Relaxed structures from a DFT study of As on P's site at the In core of the 90° Shockley partial in InP (F-43m)

They can include metastable forms and reference structures, such as a clean host or a free molecule. Learned potentials proposed many of the starting structures, and made any amorphous part.

The defect in the dipole's cell (AsIn288P287, charge +2), relaxed in r2SCAN:
576
Lattice="20.4103 -20.5032 0.021 22.9027 20.5032 -0.0398 0 0 16.707" pbc="T T T"
P 11.418 -10.685 0.025
P 21.136 -7.264 0.001
P 28.301 -7.259 0
In 8.955 -6.382 0.012
In 23.545 -6.399 -0.001
In 30.701 -6.425 0.022
P 30.781 -3.861 0.008
P 37.693 -3.928 -0.002
P 8.866 -3.814 0.022
P 16.483 -3.85 0.001
P 23.692 -3.839 -0.006
In 3.95 -2.99 0.007
In 18.93 -2.996 0
P 19.322 -0.453 0.005
In 1.107 0.429 0.001
In 8.258 0.444 0.024
P 36.879 2.932 -0.008
P 22.057 2.987 -0.01
In 17.367 3.896 -0.014
In 24.481 3.865 -0.013
P 17.424 6.436 0.001
P 24.592 6.419 -0.007
P 31.88 6.353 0.038
In 34.306 7.235 -0.006
In 19.824 7.278 -0.007
In 27.015 7.262 -0.001
P 12.649 9.807 -0.015
P 19.834 9.827 0.002
P 27.051 9.825 -0.007
In 15.045 10.639 0.03
In 22.232 10.688 -0.011
In 29.471 10.676 0.006
P 22.18 13.246 -0.016
P 29.444 13.244 -0.016
In 17.393 14.03 -0.005
In 24.584 14.097 -0.023
In 19.639 17.493 -0.032
P 3.538 -0.448 0.06
In 14.639 0.633 0.133
In 31.864 3.774 0.112
P 15.006 13.183 0.087
In 33.184 -3.085 0.288
P 33.934 -0.615 0.901
In 11.915 0.66 1.593
P 36.006 -0.629 1.741
P 12.731 -3.736 1.949
In 12.664 -6.329 2.038
P 30.046 -0.498 2.004
In 25.377 0.446 1.989
In 40.852 0.447 2.039
P 11.425 3.11 2.006
In 6.761 3.902 2.024
In 9.06 7.3 2.028
In 23.222 17.509 2.05
P 22.852 20.057 2.047
P 17.628 -17.509 2.088
In 20.036 -16.648 2.093
P 19.913 -14.095 2.092
P 27.087 -14.061 2.073
In 15.028 -13.275 2.098
In 22.315 -13.237 2.09
P 15.036 -10.694 2.094
P 22.284 -10.683 2.087
P 29.447 -10.669 2.078
In 31.857 -9.887 2.087
In 10.211 -9.786 2.114
In 17.462 -9.833 2.095
In 24.682 -9.819 2.087
P 31.843 -7.353 2.092
P 17.517 -7.264 2.099
P 24.72 -7.266 2.085
P 10.226 -7.196 2.1
In 19.944 -6.412 2.091
In 27.118 -6.418 2.084
P 27.225 -3.862 2.074
P 5.222 -3.823 2.102
P 20.098 -3.85 2.097
In 36.513 -3.142 2.101
In 15.25 -2.978 2.06
In 22.524 -2.973 2.079
In 29.621 -3.038 2.092
In 7.645 -2.949 2.138
P 15.771 -0.451 2.139
P 22.93 -0.43 2.057
In 4.782 0.435 2.112
In 18.203 0.437 2.098
P 4.406 2.978 2.071
P 18.475 2.984 2.082
P 25.699 2.991 2.061
In 35.544 3.712 2.079
In 28.157 3.821 2.071
In 20.886 3.854 2.079
In 13.799 3.987 2.072
P 35.507 6.309 2.069
P 20.992 6.408 2.084
P 28.237 6.388 2.08
P 13.839 6.505 2.082
In 30.672 7.229 2.131
In 16.252 7.279 2.094
In 23.397 7.278 2.082
P 16.245 9.818 2.114
P 23.431 9.836 2.081
P 30.701 9.812 2.095
In 18.638 10.668 2.092
In 25.843 10.692 2.08
P 18.586 13.217 2.093
P 25.81 13.255 2.07
In 20.972 14.086 2.075
In 28.225 14.114 2.073
P 20.837 16.641 2.057
In 34.224 -6.534 2.222
P 7.266 -0.394 2.21
P 33.032 2.881 2.25
P 34.164 -3.998 2.41
In 32.35 0.414 2.649
P 12.212 -0.428 3.923
In 28.824 0.428 4.035
In 37.086 0.424 3.991
In 11.594 -2.946 4.103
P 26.437 -0.439 4.126
P 39.569 -0.438 4.056
In 1.148 0.435 4.149
P 14.909 2.995 4.136
P 36.852 2.966 4.148
In 39.29 3.835 4.129
In 10.288 3.985 4.127
P 10.258 6.509 4.124
P 24.441 16.647 4.14
In 19.637 17.526 4.132
P 21.237 -17.519 4.179
In 23.628 -16.652 4.179
P 16.276 -14.109 4.179
P 23.506 -14.102 4.178
In 18.695 -13.25 4.178
In 25.895 -13.241 4.173
P 11.419 -10.691 4.194
P 18.677 -10.69 4.177
P 25.853 -10.694 4.174
In 28.247 -9.861 4.169
In 13.832 -9.784 4.173
In 21.089 -9.833 4.176
P 21.14 -7.275 4.174
P 28.246 -7.324 4.174
P 13.86 -7.195 4.155
In 30.659 -6.587 4.186
In 16.31 -6.379 4.181
In 23.544 -6.405 4.171
In 9.021 -6.286 4.194
P 30.638 -4.066 4.165
P 37.703 -3.902 4.203
P 16.424 -3.808 4.187
P 23.686 -3.849 4.164
P 9.046 -3.671 4.195
In 3.941 -3 4.182
In 18.896 -2.977 4.174
In 26.091 -2.985 4.159
P 3.566 -0.451 4.166
P 19.306 -0.436 4.211
In 14.649 0.446 4.242
In 21.758 0.437 4.161
P 29.352 2.946 4.181
P 22.069 2.985 4.16
P 7.908 3.128 4.154
In 17.316 3.847 4.174
In 24.493 3.855 4.15
P 31.876 6.345 4.242
P 17.402 6.399 4.183
P 24.606 6.416 4.162
In 34.307 7.223 4.163
In 12.657 7.316 4.175
In 19.803 7.255 4.174
In 27.028 7.273 4.164
P 12.641 9.846 4.175
P 19.826 9.809 4.176
P 27.072 9.843 4.163
In 15.053 10.626 4.212
In 22.223 10.678 4.17
In 29.495 10.715 4.175
P 22.175 13.235 4.162
P 29.498 13.299 4.158
In 17.395 14.047 4.187
In 24.576 14.09 4.156
In 8.251 0.622 4.34
In 31.847 3.766 4.332
P 15.026 13.161 4.264
In 32.924 -3.122 4.489
P 32.248 -0.634 5.128
In 10.944 0.636 5.836
P 30.169 -0.63 5.947
P 36.124 -0.502 6.136
In 40.825 0.433 6.144
P 20.104 -3.851 6.248
In 29.581 -3.124 6.238
P 22.928 -0.436 6.245
In 25.342 0.46 6.237
P 25.679 3.003 6.249
P 11.426 3.093 6.205
In 20.89 3.845 6.249
In 28.122 3.851 6.241
P 13.831 6.437 6.246
In 9.062 7.299 6.229
P 25.802 13.242 6.243
In 20.973 14.095 6.247
In 28.216 14.095 6.242
P 20.834 16.653 6.223
In 23.22 17.521 6.223
P 22.862 20.072 6.188
P 17.605 -17.519 6.26
In 20.02 -16.661 6.264
P 19.902 -14.105 6.269
P 27.085 -14.056 6.273
In 15.071 -13.231 6.268
In 22.306 -13.248 6.268
P 15.053 -10.663 6.257
P 22.276 -10.691 6.267
P 29.448 -10.665 6.261
In 31.852 -9.863 6.291
In 10.215 -9.789 6.282
In 17.478 -9.821 6.262
In 24.673 -9.827 6.26
P 17.529 -7.259 6.254
P 24.705 -7.275 6.263
P 31.843 -7.327 6.299
P 10.229 -7.198 6.28
In 19.953 -6.408 6.258
In 27.106 -6.445 6.264
In 12.667 -6.325 6.266
P 27.187 -3.893 6.261
P 5.204 -3.847 6.263
P 12.735 -3.728 6.27
In 7.624 -2.972 6.262
In 22.528 -2.977 6.252
In 36.506 -3.049 6.275
In 15.245 -2.929 6.299
P 7.065 -0.449 6.321
In 4.658 0.441 6.272
In 18.106 0.436 6.304
P 4.393 2.99 6.252
P 18.478 2.978 6.258
In 35.639 3.836 6.277
In 6.753 3.907 6.278
In 13.842 3.894 6.251
P 20.996 6.403 6.258
P 28.226 6.411 6.26
P 35.557 6.396 6.252
In 16.234 7.262 6.275
In 23.402 7.268 6.251
In 30.659 7.256 6.306
P 16.241 9.805 6.298
P 23.432 9.828 6.255
P 30.697 9.83 6.27
In 18.637 10.654 6.265
In 25.843 10.679 6.252
P 18.594 13.203 6.265
In 34.236 -6.523 6.368
P 15.635 -0.384 6.415
P 33.217 2.937 6.431
P 34.189 -3.982 6.485
In 33.844 0.462 6.821
P 10.529 -0.472 8.098
In 29.119 0.436 8.188
In 37.365 0.401 8.168
P 25.872 -10.649 8.35
In 28.272 -9.807 8.347
P 13.894 -7.24 8.328
In 16.335 -6.407 8.347
P 16.49 -3.849 8.335
P 23.69 -3.836 8.345
In 11.276 -2.953 8.272
In 18.935 -2.99 8.344
In 26.097 -2.957 8.341
P 19.355 -0.454 8.331
P 39.755 -0.453 8.278
P 26.628 -0.429 8.253
In 1.129 0.429 8.34
In 21.762 0.443 8.322
P 36.881 2.932 8.345
P 7.931 3.005 8.34
P 22.068 2.99 8.34
P 29.384 2.975 8.309
P 15.009 3.11 8.346
In 39.294 3.849 8.323
In 10.281 3.936 8.319
In 24.487 3.866 8.338
P 24.595 6.42 8.346
P 10.253 6.469 8.31
In 34.306 7.235 8.344
In 12.656 7.273 8.337
In 19.836 7.29 8.349
P 12.648 9.807 8.341
P 27.05 9.823 8.347
In 22.238 10.696 8.343
P 29.437 13.237 8.339
P 22.183 13.253 8.337
In 17.394 14.03 8.349
In 24.587 14.102 8.332
P 24.451 16.66 8.311
In 19.64 17.494 8.321
P 21.223 -17.523 8.352
In 23.612 -16.651 8.36
P 16.281 -14.096 8.361
P 23.51 -14.096 8.355
In 18.699 -13.241 8.36
In 25.889 -13.195 8.35
P 11.419 -10.685 8.372
P 18.674 -10.679 8.357
In 13.842 -9.814 8.351
In 21.087 -9.824 8.355
P 21.135 -7.263 8.353
P 28.301 -7.257 8.354
In 8.948 -6.397 8.372
In 23.544 -6.397 8.352
In 30.7 -6.423 8.376
P 30.78 -3.859 8.362
P 37.694 -3.926 8.352
P 8.854 -3.834 8.363
In 3.954 -2.987 8.356
P 3.572 -0.439 8.394
In 8.164 0.447 8.434
In 17.386 3.914 8.352
P 31.88 6.353 8.391
P 17.442 6.452 8.359
In 27.017 7.262 8.352
P 19.841 9.838 8.356
In 15.044 10.639 8.387
In 29.469 10.671 8.361
P 15.006 13.184 8.442
In 31.863 3.774 8.465
In 33.184 -3.084 8.642
In 14.55 0.601 8.55
P 33.934 -0.614 9.255
In 12.064 0.61 9.816
P 36.008 -0.628 10.094
P 12.777 -3.736 10.276
In 25.381 0.447 10.341
P 17.63 -17.509 10.441
In 20.038 -16.649 10.446
P 19.914 -14.096 10.445
P 27.079 -14.052 10.425
In 22.316 -13.238 10.444
P 15.036 -10.694 10.446
P 22.284 -10.682 10.441
P 29.445 -10.663 10.432
In 31.856 -9.884 10.442
In 17.462 -9.831 10.447
In 24.681 -9.817 10.441
P 31.843 -7.351 10.446
P 17.517 -7.262 10.45
P 24.717 -7.263 10.438
P 10.237 -7.205 10.449
In 19.943 -6.408 10.444
In 27.116 -6.415 10.437
In 12.674 -6.321 10.386
P 27.222 -3.858 10.428
P 20.097 -3.846 10.446
In 22.522 -2.969 10.431
In 29.619 -3.036 10.446
In 15.297 -2.937 10.402
P 30.042 -0.495 10.358
P 22.937 -0.428 10.406
In 18.285 0.432 10.448
In 40.864 0.447 10.388
P 4.383 2.983 10.425
P 11.428 3.045 10.378
P 18.51 2.986 10.434
P 25.701 2.992 10.415
In 35.544 3.713 10.432
In 28.159 3.821 10.425
In 6.736 3.911 10.402
In 20.905 3.86 10.434
In 13.788 3.96 10.401
P 35.507 6.309 10.421
P 21.004 6.414 10.437
P 28.238 6.388 10.434
P 13.842 6.487 10.437
In 9.054 7.305 10.389
In 16.249 7.277 10.446
In 23.406 7.282 10.436
P 23.434 9.839 10.434
P 30.703 9.81 10.449
In 18.638 10.669 10.446
In 25.844 10.693 10.434
P 18.587 13.22 10.447
P 25.809 13.255 10.424
In 20.973 14.089 10.429
In 28.224 14.112 10.43
P 20.84 16.644 10.41
In 23.226 17.511 10.402
P 22.869 20.061 10.392
In 15.029 -13.275 10.451
In 10.216 -9.791 10.464
P 5.203 -3.828 10.453
In 36.514 -3.141 10.455
In 7.609 -2.92 10.455
P 15.913 -0.445 10.456
In 4.766 0.442 10.488
In 30.673 7.228 10.484
P 16.246 9.818 10.469
In 34.225 -6.533 10.576
P 7.214 -0.381 10.616
P 33.031 2.881 10.603
P 34.165 -3.997 10.764
In 32.347 0.415 11.002
P 12.351 -0.413 12.191
In 37.091 0.425 12.342
In 11.711 -2.881 12.438
P 39.575 -0.437 12.405
In 28.821 0.428 12.392
P 21.228 -17.521 12.536
In 23.62 -16.653 12.54
P 16.277 -14.108 12.533
P 23.505 -14.102 12.534
In 18.696 -13.249 12.532
In 25.894 -13.24 12.53
P 11.42 -10.693 12.548
P 18.676 -10.689 12.531
P 25.851 -10.692 12.529
In 28.244 -9.858 12.523
In 13.832 -9.784 12.525
In 21.088 -9.832 12.53
P 21.137 -7.272 12.528
P 28.245 -7.32 12.527
P 13.863 -7.196 12.505
In 30.658 -6.585 12.54
In 16.313 -6.376 12.533
In 23.542 -6.403 12.525
In 9.029 -6.309 12.546
P 30.638 -4.064 12.518
P 16.434 -3.808 12.539
P 23.682 -3.846 12.52
In 3.934 -2.992 12.538
In 18.902 -2.974 12.529
In 26.087 -2.983 12.515
P 3.556 -0.445 12.542
P 26.433 -0.437 12.484
In 1.143 0.434 12.511
In 14.733 0.421 12.521
In 21.791 0.438 12.526
P 29.351 2.946 12.536
P 14.932 2.985 12.467
P 22.08 2.988 12.519
P 36.853 2.967 12.501
P 7.873 3.098 12.497
In 17.321 3.848 12.508
In 39.292 3.836 12.482
In 24.501 3.856 12.508
In 10.25 3.964 12.459
P 17.41 6.4 12.531
P 24.609 6.417 12.518
P 10.253 6.497 12.472
In 34.308 7.223 12.517
In 12.649 7.309 12.517
In 19.808 7.258 12.523
In 27.03 7.273 12.519
P 12.64 9.842 12.527
P 19.828 9.811 12.529
P 27.072 9.841 12.517
In 22.224 10.68 12.523
In 29.494 10.711 12.528
P 22.175 13.236 12.516
P 29.499 13.292 12.511
In 17.395 14.048 12.541
In 24.576 14.091 12.51
P 24.437 16.648 12.495
In 19.639 17.526 12.486
P 37.705 -3.901 12.557
As 9.081 -3.632 12.554
P 19.357 -0.44 12.577
P 31.876 6.345 12.597
In 15.051 10.624 12.564
P 15.027 13.16 12.618
In 8.347 0.581 12.736
In 31.847 3.766 12.686
In 32.924 -3.121 12.842
P 32.248 -0.633 13.481
In 10.858 0.617 13.949
P 30.168 -0.63 14.302
P 36.126 -0.502 14.487
In 40.82 0.433 14.5
P 11.425 3.054 14.516
In 13.803 3.893 14.536
P 22.854 20.071 14.547
P 17.603 -17.519 14.616
In 20.018 -16.66 14.622
P 19.902 -14.104 14.624
P 27.083 -14.06 14.629
In 15.071 -13.229 14.622
In 22.307 -13.248 14.623
P 15.052 -10.661 14.611
P 22.276 -10.691 14.621
P 29.448 -10.665 14.613
In 31.852 -9.864 14.64
In 10.217 -9.795 14.639
In 17.477 -9.82 14.617
In 24.673 -9.828 14.616
P 17.527 -7.257 14.61
P 24.705 -7.275 14.617
P 10.236 -7.207 14.638
In 19.952 -6.408 14.615
In 27.105 -6.445 14.619
In 12.671 -6.326 14.614
P 5.187 -3.854 14.622
P 27.187 -3.893 14.614
P 20.101 -3.85 14.61
P 12.757 -3.734 14.629
In 29.58 -3.124 14.592
In 22.526 -2.977 14.611
In 36.507 -3.048 14.628
P 22.931 -0.437 14.622
In 18.138 0.436 14.647
In 25.345 0.46 14.603
P 4.385 2.989 14.613
P 18.474 2.979 14.605
P 25.68 3.002 14.608
In 20.888 3.845 14.602
In 35.639 3.837 14.631
In 6.751 3.899 14.605
In 28.123 3.851 14.598
P 13.834 6.435 14.587
P 20.994 6.402 14.611
P 28.226 6.41 14.616
P 35.557 6.397 14.607
In 9.059 7.299 14.569
In 16.233 7.26 14.616
In 23.401 7.267 14.604
P 16.241 9.803 14.65
P 23.43 9.826 14.608
P 30.698 9.829 14.624
In 18.636 10.653 14.617
In 25.842 10.677 14.605
P 18.593 13.202 14.619
P 25.802 13.238 14.596
In 20.972 14.094 14.601
In 28.216 14.092 14.593
P 20.833 16.652 14.578
In 23.219 17.52 14.58
P 31.843 -7.328 14.652
In 34.236 -6.523 14.72
In 7.58 -2.927 14.659
In 15.255 -2.948 14.656
P 7.024 -0.427 14.7
P 15.663 -0.399 14.738
In 4.643 0.439 14.663
In 30.659 7.255 14.661
P 34.189 -3.981 14.838
P 33.218 2.937 14.784
In 33.844 0.462 15.173
P 10.7 -0.422 16.373
In 29.122 0.435 16.544
In 37.363 0.401 16.522
In 11.29 -2.934 16.617
P 39.751 -0.455 16.634
P 26.632 -0.431 16.614
In 10.287 3.94 16.596
P 21.224 -17.521 16.712
In 23.616 -16.651 16.716
P 16.279 -14.095 16.715
P 23.511 -14.096 16.712
In 18.698 -13.24 16.714
In 25.892 -13.2 16.703
P 18.673 -10.679 16.711
P 25.873 -10.653 16.705
In 13.841 -9.813 16.708
In 21.087 -9.825 16.709
In 28.273 -9.81 16.7
P 13.89 -7.237 16.686
In 16.333 -6.411 16.706
In 26.099 -2.959 16.696
In 21.743 0.441 16.691
P 7.948 2.998 16.673
P 29.386 2.975 16.664
P 14.946 3.137 16.681
In 39.292 3.85 16.678
P 10.256 6.471 16.652
In 12.658 7.274 16.673
P 24.447 16.655 16.669
